Relaxed structures: Ba2LaNbO6

One point defect at a time was put into Ba2LaNbO6: Ba vacancy; Nb-on-Ba antisite. The perfect cell has 30 atoms. Its lattice was held, and the atoms relaxed.

A neutral Ba vacancy in Ba2LaNbO6 (R-3), 30-atom cell, relaxed in r2SCAN (VASP):
29
Lattice="-3.0783 -5.3318 0 3.0783 -5.3318 0 0 0 14.7766" pbc="T T T"
La -2.972 -5.371 0.017
O -1.335 -6.623 1.011
O 0.703 -8.303 1.108
O 1.354 -6.945 1.126
Ba 0.155 -3.525 1.108
Nb -0.195 -7 2.652
O -0.28 -5.238 3.227
O 1.5 -2.693 3.355
O 1.13 -7.615 3.863
La -0.141 -3.492 4.866
Ba -0.043 -7.121 6.297
O 1.438 -4.755 6.343
O -1.777 -4.223 6.425
O 0.336 -1.679 6.374
Nb 3.026 -5.329 7.318
O -0.36 -9.072 8.593
O 1.817 -6.419 8.555
Ba -0.018 -3.563 8.577
O -1.585 -5.868 8.654
La 0.001 -7.111 9.829
Ba -3.051 -5.343 10.964
O -1.46 -3.045 11.157
O 0.39 -5.206 11.292
O 1.362 -2.553 11.298
Nb 0.031 -3.561 12.307
Ba 0.025 -7.109 13.446
O -0.233 -1.872 13.435
O -1.321 -4.579 13.471
O 1.478 -4.156 13.681

A neutral Ba vacancy in Ba2LaNbO6 (R-3), 30-atom cell, relaxed in PBEsol (VASP):
29
Lattice="-3.0595 -5.2992 0 3.0595 -5.2992 0 0 0 14.6265" pbc="T T T"
La -2.952 -5.334 0.027
O -1.333 -6.617 0.976
O 0.722 -8.243 1.093
O 1.355 -6.891 1.115
Ba 0.166 -3.497 1.082
Nb -0.197 -6.957 2.62
O -0.307 -5.189 3.168
O 1.481 -2.696 3.309
O 1.114 -7.554 3.851
La -0.141 -3.478 4.814
Ba -0.037 -7.087 6.248
O 1.4 -4.752 6.288
O 0.361 -1.674 6.301
O -1.784 -4.163 6.362
Nb 3.009 -5.302 7.245
O -0.385 -9.025 8.522
O 1.836 -6.411 8.487
Ba -0.016 -3.547 8.49
O -1.557 -5.809 8.564
La 0.003 -7.07 9.733
Ba -3.029 -5.316 10.845
O -1.484 -3.059 11.05
O 0.418 -5.168 11.165
O 1.323 -2.486 11.171
Nb 0.031 -3.536 12.181
Ba 0.024 -7.063 13.31
O -0.258 -1.854 13.308
O -1.282 -4.575 13.356
O 1.498 -4.099 13.532

A neutral Nb-on-Ba antisite in Ba2LaNbO6 (R-3), 30-atom cell, spin-polarized, relaxed in r2SCAN (VASP):
30
Lattice="-3.0783 -5.3318 0 3.0783 -5.3318 0 0 0 14.7766" pbc="T T T"
La 0 0 0.317
Ba 0 -3.555 0.922
O 0.539 -8.582 1.322
O -1.545 -6.839 1.322
O 1.007 -5.906 1.322
Nb 0 -7.109 2.544
O -0.59 -8.719 3.772
O 1.689 -6.815 3.772
O -1.099 -5.793 3.772
La 0 -3.555 4.558
Nb 0 0 4.704
O 1.433 -4.765 6.01
O -1.765 -4.19 6.01
O 0.332 -1.708 6.01
Ba 0 -7.109 6.101
Nb 0 0 7.31
O -0.347 -9.006 8.358
O 1.816 -6.461 8.358
O -1.469 -5.86 8.358
Ba 0 -3.555 8.417
La 0 -7.109 9.789
O 0.328 -5.169 11.174
O -1.562 -3.031 11.174
O 1.234 -2.463 11.174
Ba 0 0 11.292
Nb 0 -3.555 12.286
O -1.276 -4.616 13.496
O 1.557 -4.129 13.496
O -0.281 -1.919 13.496
Ba 0 -7.109 13.622

A neutral Nb-on-Ba antisite in Ba2LaNbO6 (R-3), 30-atom cell, spin-polarized, relaxed in PBEsol (VASP):
30
Lattice="-3.0595 -5.2992 0 3.0595 -5.2992 0 0 0 14.6265" pbc="T T T"
La 0 0 0.313
Ba 0 -3.533 0.898
O 0.547 -8.528 1.297
O -1.54 -6.807 1.297
O 0.994 -5.861 1.297
Nb 0 -7.066 2.517
O -0.549 -8.699 3.741
O 1.689 -6.725 3.741
O -1.14 -5.774 3.741
La 0 -3.533 4.517
Nb 0 0 4.633
O 1.421 -4.74 5.945
O -1.756 -4.16 5.945
O 0.335 -1.699 5.945
Ba 0 -7.066 6.047
Nb 0 0 7.24
O -0.367 -8.948 8.278
O 1.813 -6.442 8.278
O -1.447 -5.807 8.278
Ba 0 -3.533 8.346
La 0 -7.066 9.695
O 0.363 -5.136 11.05
O -1.57 -3.045 11.05
O 1.207 -2.417 11.05
Ba 0 0 11.191
Nb 0 -3.533 12.157
O -1.259 -4.609 13.364
O 1.562 -4.085 13.364
O -0.303 -1.904 13.364
Ba 0 -7.066 13.502
